Relaxed structures: F-43m AlP(110) on I-42d AgGaTe2(101)

6 cells of AlP(110) on 3 of AgGaTe2(101), with [1-14] along [1-3-1]; the film is strained by +1.8% and +0.2% in the plane and −0.5% along its normal. The learned potential PET-MAD placed the film on the substrate, for up to three pairs of terminations. DFT then relaxed up to 6 Å on each side of the interface, with the rest of the substrate held and the rest of the film rigid, and the same atoms of each slab alone.

The interface (24 Ag, 60 Al, 24 Ga, 60 P and 48 Te atoms), relaxed in r2SCAN+rVV10:
216
Lattice="9.4794 6.8112 0 -9.4794 6.8112 0 0 0 53.76" pbc="T T F"
Te -2.209 4.024 6.765
Te 4.111 4.024 6.765
Te 0.951 10.835 6.765
Ag -0.165 2.561 7.489
Ag -3.325 9.372 7.489
Ag 2.995 9.372 7.489
Ag -6.674 5.405 8.195
Ag -0.354 5.405 8.195
Ag 5.965 5.405 8.195
Te -7.745 8.007 8.677
Te -1.425 8.007 8.677
Te 4.894 8.007 8.677
Ga -3.075 3.361 9.126
Ga 3.245 3.361 9.126
Ga 0.085 10.172 9.126
Te -4.59 5.393 9.941
Te 1.73 5.393 9.941
Te -1.43 12.204 9.941
Ga 0.014 0.698 10.618
Ga -3.146 7.51 10.618
Ga 3.174 7.51 10.618
Te -1.572 2.707 11.207
Te -4.732 9.518 11.207
Te 1.588 9.518 11.207
Ag -6.32 4.827 12.024
Ag 0 4.827 12.024
Ag 6.32 4.827 12.024
Te -8.011 6.896 12.723
Te -1.692 6.896 12.723
Te 4.628 6.896 12.723
Ag -6.32 8.966 13.423
Ag 0 8.966 13.423
Ag 6.32 8.966 13.423
Te -4.74 4.276 14.222
Te 1.58 4.276 14.222
Te -1.58 11.087 14.222
Ga -3.16 6.293 14.823
Ga 3.16 6.293 14.823
Ga 0 13.104 14.823
Te -1.468 1.551 15.523
Te -4.628 8.362 15.523
Te 1.692 8.362 15.523
Ga 0 3.62 16.222
Ga -3.16 10.432 16.222
Ga 3.16 10.432 16.222
Te -1.58 5.638 16.823
Te 4.74 5.638 16.823
Te 1.58 12.449 16.823
Ag -6.32 7.759 17.622
Ag 0 7.759 17.622
Ag 6.32 7.759 17.622
Te 1.468 3.017 18.322
Te -1.692 9.828 18.322
Te 4.628 9.828 18.322
Ag -3.16 5.086 19.022
Ag 3.16 5.086 19.022
Ag 0 11.897 19.022
Te -4.74 7.207 19.82
Te 1.58 7.207 19.82
Te 7.899 7.207 19.82
Ga 0 2.414 20.421
Ga -3.16 9.225 20.421
Ga 3.16 9.225 20.421
Te -1.468 4.483 21.121
Te 4.852 4.483 21.121
Te 1.692 11.294 21.121
Ga -6.32 6.552 21.821
Ga 0 6.552 21.821
Ga 6.32 6.552 21.821
Te 1.58 1.758 22.422
Te -1.58 8.569 22.422
Te 4.74 8.569 22.422
Ag -3.278 3.955 23.066
Ag -0.034 10.723 23.204
Ag 3.278 3.845 23.375
Te 1.537 6.016 23.916
Te 7.735 6.012 23.881
Te -4.955 5.866 24.004
Ag -0.279 1.396 24.359
Ag 2.972 8.342 24.618
Ag -3.161 7.917 24.665
Te -1.7 3.457 25.361
Te -4.286 10.366 25.473
Te 1.125 10.125 25.703
Ga 0.181 5.109 25.965
Ga -6.831 5.595 25.953
Te -7.461 8.055 26.008
Ga 6.325 5.826 26.159
Te 4.924 8.052 26.825
Te -1.569 6.925 27.038
Ga -5.646 9.441 27.501
Ga -2.071 2.115 27.566
Te 8.495 6.495 27.567
Te 2.045 4.764 27.729
Ga 0.03 8.819 27.905
Te -5.936 4.403 28.156
Al -2.249 5.658 29.432
Al 4.152 7.634 29.432
P -1.486 3.398 29.475
P 4.971 5.442 29.482
P 1.772 8.102 29.486
P -7.915 7.881 29.569
Al -5.606 8.138 29.647
P -1.014 10.245 29.562
Al 0.928 3.299 29.667
Al 7.289 5.562 29.698
P -4.62 5.905 29.663
Al 1.342 10.371 29.943
P 4.881 9.073 31.322
P -1.388 6.783 31.365
Al 0.991 6.841 31.395
Al -2.063 9.069 31.402
Al -2.225 2.241 31.455
P 1.782 4.589 31.483
Al 4.193 4.555 31.477
P 8.098 6.82 31.539
P -4.463 9.123 31.477
Al -5.231 4.583 31.583
Al -8.489 6.968 31.579
P 1.918 11.576 31.768
P -1.378 3.414 33.368
Al 1.01 3.46 33.417
Al -2.097 5.688 33.395
P 4.928 5.72 33.42
Al 7.296 5.689 33.437
Al -5.269 7.986 33.402
P 1.771 7.967 33.367
Al 4.161 7.984 33.365
P -1.374 10.233 33.38
P -4.448 5.733 33.466
P -7.646 8.045 33.486
Al 0.997 10.22 33.464
Al -2.145 2.298 35.339
Al -5.305 4.568 35.339
P 1.802 4.582 35.339
Al 4.174 4.568 35.339
Al -8.465 6.838 35.339
Al 1.015 6.838 35.339
P -1.358 6.852 35.339
P 8.122 6.852 35.339
P -4.517 9.123 35.339
Al -2.145 9.109 35.339
P 4.962 9.123 35.339
P 1.802 11.393 35.339
P -1.358 3.447 37.261
Al 1.015 3.433 37.261
P -4.517 5.717 37.261
Al -2.145 5.703 37.261
P 4.962 5.717 37.261
Al 7.334 5.703 37.261
P -7.677 7.987 37.261
Al -5.305 7.974 37.261
P 1.802 7.987 37.261
Al 4.174 7.974 37.261
Al 1.015 10.244 37.261
P -1.358 10.258 37.261
Al -2.145 2.298 39.182
Al -5.305 4.568 39.182
P 1.802 4.582 39.183
Al 4.174 4.568 39.182
Al -8.465 6.838 39.182
Al 1.015 6.838 39.182
P -1.358 6.852 39.183
P 8.122 6.852 39.183
P -4.517 9.123 39.183
Al -2.145 9.109 39.182
P 4.962 9.123 39.183
P 1.802 11.393 39.183
P -1.358 3.447 41.105
Al 1.015 3.433 41.105
P -4.517 5.717 41.105
Al -2.145 5.703 41.105
P 4.962 5.717 41.105
Al 7.334 5.703 41.105
P -7.677 7.987 41.105
Al -5.305 7.974 41.105
P 1.802 7.987 41.105
Al 4.174 7.974 41.105
Al 1.015 10.244 41.105
P -1.358 10.258 41.105
Al -2.152 2.284 43.002
Al -5.312 4.554 43.002
P 1.787 4.561 43.039
Al 4.167 4.554 43.002
Al -8.472 6.825 43.002
P -1.373 6.832 43.039
Al 1.008 6.825 43.002
P 8.107 6.831 43.039
P -4.533 9.102 43.039
Al -2.152 9.095 43.002
P 4.947 9.102 43.039
P 1.787 11.372 43.039
P -1.363 3.446 44.937
P -4.523 5.716 44.937
P 4.957 5.716 44.937
P -7.683 7.987 44.937
P 1.797 7.987 44.937
P -1.363 10.257 44.937
Al 1.009 3.432 45.019
Al -2.151 5.702 45.019
Al 7.329 5.702 45.019
Al -5.31 7.972 45.019
Al 4.169 7.973 45.019
Al 1.009 10.243 45.019
Al -2.384 1.964 46.421
Al -5.544 4.234 46.421
Al 3.935 4.234 46.421
Al -8.704 6.505 46.421
Al 0.776 6.505 46.421
Al -2.384 8.775 46.421
P 1.716 4.473 47.02
P -1.443 6.744 47.02
P 8.036 6.744 47.02
P -4.603 9.014 47.02
P 4.876 9.014 47.02
P 1.716 11.284 47.02

The strained slab of F-43m AlP(110) alone (60 Al and 60 P atoms), relaxed in r2SCAN+rVV10:
120
Lattice="9.4794 6.8112 0 -9.4794 6.8112 0 0 0 30.72" pbc="T T F"
P -1.439 3.338 6.552
P -4.599 5.608 6.552
P 4.88 5.608 6.551
P -7.758 7.878 6.551
P 1.721 7.878 6.551
P -1.438 10.149 6.551
Al 3.945 7.647 7.15
Al 0.786 3.106 7.151
Al -2.375 5.376 7.151
Al 7.105 5.376 7.15
Al -5.534 7.647 7.15
Al 0.786 9.917 7.15
Al -2.145 2.301 8.554
Al -5.305 4.571 8.554
P 1.801 4.586 8.642
Al 4.174 4.572 8.553
Al -8.465 6.842 8.554
Al 1.014 6.842 8.553
P -1.359 6.856 8.642
P 8.12 6.855 8.642
P -4.519 9.126 8.642
Al -2.145 9.113 8.553
P 4.961 9.126 8.642
P 1.801 11.397 8.641
P -1.375 3.422 10.539
P -4.535 5.692 10.538
P 4.944 5.692 10.538
P -7.694 7.963 10.539
P 1.785 7.963 10.539
P -1.375 10.233 10.538
Al 1.007 3.419 10.575
Al -2.153 5.689 10.575
Al 7.326 5.689 10.575
Al -5.313 7.96 10.575
Al 4.167 7.96 10.575
Al 1.007 10.23 10.575
Al -2.148 2.293 12.479
Al -5.308 4.563 12.479
P 1.799 4.577 12.48
Al 4.171 4.563 12.479
Al -8.468 6.834 12.479
P -1.361 6.847 12.48
Al 1.012 6.834 12.479
P 8.119 6.848 12.48
P -4.52 9.118 12.48
Al -2.148 9.104 12.479
P 4.959 9.118 12.48
P 1.799 11.388 12.48
P -1.361 3.442 14.402
Al 1.012 3.428 14.401
P -4.52 5.712 14.402
Al -2.148 5.698 14.401
P 4.959 5.712 14.402
Al 7.331 5.698 14.401
P -7.68 7.983 14.402
Al -5.308 7.969 14.401
P 1.799 7.983 14.402
Al 4.171 7.969 14.401
Al 1.012 10.239 14.401
P -1.361 10.253 14.402
Al -2.148 2.293 16.323
Al -5.308 4.563 16.323
P 1.799 4.577 16.324
Al 4.171 4.563 16.323
Al -8.468 6.834 16.323
P -1.361 6.847 16.324
Al 1.012 6.834 16.323
P 8.119 6.848 16.324
P -4.52 9.118 16.324
Al -2.148 9.104 16.323
P 4.959 9.118 16.324
P 1.799 11.388 16.324
P -1.361 3.442 18.246
Al 1.012 3.428 18.245
P -4.52 5.712 18.246
Al -2.148 5.698 18.245
P 4.959 5.712 18.246
Al 7.331 5.698 18.245
P -7.68 7.983 18.246
Al -5.308 7.969 18.245
P 1.799 7.983 18.246
Al 4.171 7.969 18.245
Al 1.012 10.239 18.245
P -1.361 10.253 18.246
Al -2.155 2.279 20.143
Al -5.315 4.55 20.143
Al 4.165 4.55 20.143
Al -8.475 6.82 20.143
Al 1.005 6.82 20.143
Al -2.155 9.091 20.143
P 1.784 4.556 20.18
P -1.376 6.827 20.18
P 8.104 6.827 20.18
P -4.535 9.097 20.18
P 4.944 9.097 20.18
P 1.784 11.367 20.18
P -1.366 3.441 22.077
P -4.526 5.712 22.077
P 4.954 5.712 22.077
P -7.686 7.982 22.077
P 1.794 7.982 22.077
P -1.366 10.252 22.077
Al 1.006 3.427 22.16
Al -2.154 5.697 22.16
Al 7.326 5.697 22.16
Al -5.313 7.968 22.16
Al 4.166 7.968 22.16
Al 1.006 10.238 22.16
Al -2.387 1.959 23.562
Al -5.547 4.229 23.562
Al 3.932 4.229 23.562
Al -8.707 6.5 23.562
Al 0.773 6.5 23.562
Al -2.387 8.77 23.562
P 1.713 4.468 24.161
P -1.446 6.739 24.161
P 8.033 6.739 24.161
P -4.606 9.009 24.161
P 4.873 9.009 24.161
P 1.713 11.28 24.161

The interface (24 Ag, 60 Al, 24 Ga, 60 P and 48 Te atoms), relaxed in r2SCAN+rVV10:
216
Lattice="9.4794 6.8112 0 -9.4794 6.8112 0 0 0 53.76" pbc="T T F"
Te 1.66 1.263 6.624
Te -1.5 8.074 6.624
Te 4.82 8.074 6.624
Te -4.727 5.488 7.565
Te 1.593 5.488 7.565
Te -1.567 12.3 7.565
Ga -3.552 3.211 7.834
Ga 2.767 3.211 7.834
Ga -0.392 10.022 7.834
Ga -0.028 0.601 8.492
Ga -3.188 7.412 8.492
Ga 3.132 7.412 8.492
Te -1.456 2.736 9.256
Te -4.615 9.548 9.256
Te 1.704 9.548 9.256
Ag -6.178 4.957 9.872
Ag 0.142 4.957 9.872
Ag 6.461 4.957 9.872
Te -8.048 6.869 10.632
Te -1.728 6.869 10.632
Te 4.592 6.869 10.632
Ag -6.351 8.937 11.336
Ag -0.031 8.937 11.336
Ag 6.289 8.937 11.336
Te -4.74 4.276 12.15
Te 1.58 4.276 12.15
Te -1.58 11.087 12.15
Ga -3.16 6.293 12.751
Ga 3.16 6.293 12.751
Ga 0 13.104 12.751
Te -1.468 1.551 13.451
Te -4.628 8.362 13.451
Te 1.692 8.362 13.451
Ga 0 3.62 14.151
Ga -3.16 10.432 14.151
Ga 3.16 10.432 14.151
Te -1.58 5.638 14.751
Te 4.74 5.638 14.751
Te 1.58 12.449 14.751
Ag -6.32 7.759 15.55
Ag 0 7.759 15.55
Ag 6.32 7.759 15.55
Te 1.468 3.017 16.25
Te -1.692 9.828 16.25
Te 4.628 9.828 16.25
Ag -3.16 5.086 16.95
Ag 3.16 5.086 16.95
Ag 0 11.897 16.95
Te -4.74 7.207 17.749
Te 1.58 7.207 17.749
Te 7.899 7.207 17.749
Ga 0 2.414 18.349
Ga -3.16 9.225 18.349
Ga 3.16 9.225 18.349
Te -1.468 4.483 19.049
Te 4.852 4.483 19.049
Te 1.692 11.294 19.049
Ga -6.32 6.552 19.749
Ga 0 6.552 19.749
Ga 6.32 6.552 19.749
Te 1.58 1.758 20.35
Te -1.58 8.569 20.35
Te 4.74 8.569 20.35
Ag -3.16 3.88 21.149
Ag 3.16 3.88 21.149
Ag 0 10.691 21.149
Te -4.852 5.949 21.849
Te 1.468 5.949 21.849
Te 7.788 5.949 21.849
Ag 0 1.207 22.548
Ag -3.16 8.018 22.548
Ag 3.16 8.018 22.548
Te -1.497 3.416 23.212
Te 1.536 10.103 23.349
Te -4.652 10.176 23.309
Ga -6.5 5.433 23.837
Ga 6.413 5.343 24.048
Ga -0.009 5.43 23.971
Te 4.879 7.391 24.698
Te -7.862 7.501 24.723
Te -1.545 7.429 24.812
Ga -3.207 2.822 25.051
Ga 3.161 2.794 25.234
Ga 0.138 9.403 25.493
Te -4.819 4.83 25.714
Te 1.761 4.876 25.792
Te -1.447 11.508 26.16
Ag -0.564 0.624 26.429
Ag -3.312 6.827 26.996
Te 1.797 8.087 27.144
Te -2.281 2.515 27.406
Ag 4.767 7.299 27.513
Te -5.168 8.909 27.506
Ag 2.927 10.624 27.464
Ag 0.19 3.654 27.659
Ag -2.433 9.457 27.788
P 5.029 5.915 29.533
Al 4.114 3.696 29.638
P -4.378 5.973 29.558
P -1.289 8.24 29.615
P 1.746 3.715 29.654
Al 1.065 8.416 29.689
P 1.881 10.637 29.71
P -1.181 1.225 29.887
Al -5.314 3.925 30.101
Al -2.167 6.143 30.111
Al 7.253 6.036 30.172
Al 1.023 1.626 30.268
Al 4.265 7.005 31.528
P 1.894 7.081 31.526
Al 1.134 4.821 31.613
Al -5.07 7.067 31.563
Al -2.056 9.262 31.607
P 5.099 9.254 31.633
P -4.428 9.36 31.552
Al -2.012 2.467 31.667
P -1.225 4.73 31.685
P -7.43 7.025 31.746
P -1.206 11.476 31.71
Al 1.17 11.647 31.679
Al 4.309 3.644 33.54
P -4.39 5.905 33.546
P 5.069 5.918 33.52
Al 1.146 8.17 33.528
P -1.218 1.354 33.602
Al 1.162 1.414 33.609
P 1.932 3.672 33.555
Al -2.029 5.909 33.597
Al 7.448 5.913 33.585
P -1.242 8.156 33.556
P 1.928 10.432 33.574
Al 4.304 10.447 33.566
Al -2.015 2.507 35.487
P -1.227 4.763 35.488
Al 1.145 4.777 35.487
P -7.547 7.034 35.488
Al -5.175 7.048 35.487
P 1.933 7.034 35.488
Al 4.305 7.048 35.487
P -4.387 9.304 35.488
Al -2.015 9.318 35.487
P 5.092 9.304 35.488
P -1.227 11.574 35.488
Al 1.145 11.588 35.487
P -1.227 1.358 37.41
Al 1.145 1.372 37.409
P 1.932 3.628 37.41
Al 4.305 3.642 37.409
P -4.387 5.898 37.41
Al -2.015 5.912 37.409
P 5.092 5.898 37.41
Al 7.465 5.912 37.409
P -1.227 8.169 37.41
Al 1.145 8.183 37.409
P 1.933 10.439 37.41
Al 4.305 10.453 37.409
Al -2.015 2.507 39.331
P -1.227 4.763 39.332
Al 1.145 4.777 39.331
P -7.547 7.034 39.332
Al -5.175 7.048 39.331
P 1.933 7.034 39.332
Al 4.305 7.048 39.331
P -4.387 9.304 39.332
Al -2.015 9.318 39.331
P 5.092 9.304 39.332
P -1.227 11.574 39.332
Al 1.145 11.588 39.331
P -1.227 1.358 41.254
Al 1.145 1.372 41.253
P 1.932 3.628 41.254
Al 4.305 3.642 41.253
P -4.387 5.898 41.254
Al -2.015 5.912 41.253
P 5.092 5.898 41.254
Al 7.465 5.912 41.253
P -1.227 8.169 41.254
Al 1.145 8.183 41.253
P 1.933 10.439 41.254
Al 4.305 10.453 41.253
Al -2.022 2.52 43.151
P -1.242 4.784 43.188
Al 1.138 4.791 43.151
P -7.562 7.054 43.188
Al -5.182 7.061 43.151
P 1.917 7.054 43.188
Al 4.298 7.061 43.151
P -4.402 9.325 43.188
Al -2.022 9.332 43.151
P 5.077 9.325 43.188
P -1.242 11.595 43.188
Al 1.138 11.602 43.151
P -1.233 1.358 45.085
P 1.927 3.629 45.085
P -4.393 5.899 45.085
P 5.087 5.899 45.085
P -1.233 8.17 45.085
P 1.927 10.44 45.085
Al 1.14 1.373 45.168
Al 4.299 3.643 45.168
Al -2.02 5.913 45.168
Al 7.459 5.913 45.168
Al 1.14 8.184 45.168
Al 4.299 10.454 45.168
Al -2.254 2.841 46.57
Al 0.906 5.111 46.57
Al -5.414 7.381 46.57
Al 4.066 7.381 46.57
Al -2.254 9.652 46.57
Al 0.906 11.922 46.57
P -1.313 4.872 47.169
P -7.633 7.142 47.169
P 1.847 7.142 47.169
P -4.473 9.413 47.169
P 5.006 9.413 47.169
P -1.313 11.683 47.169
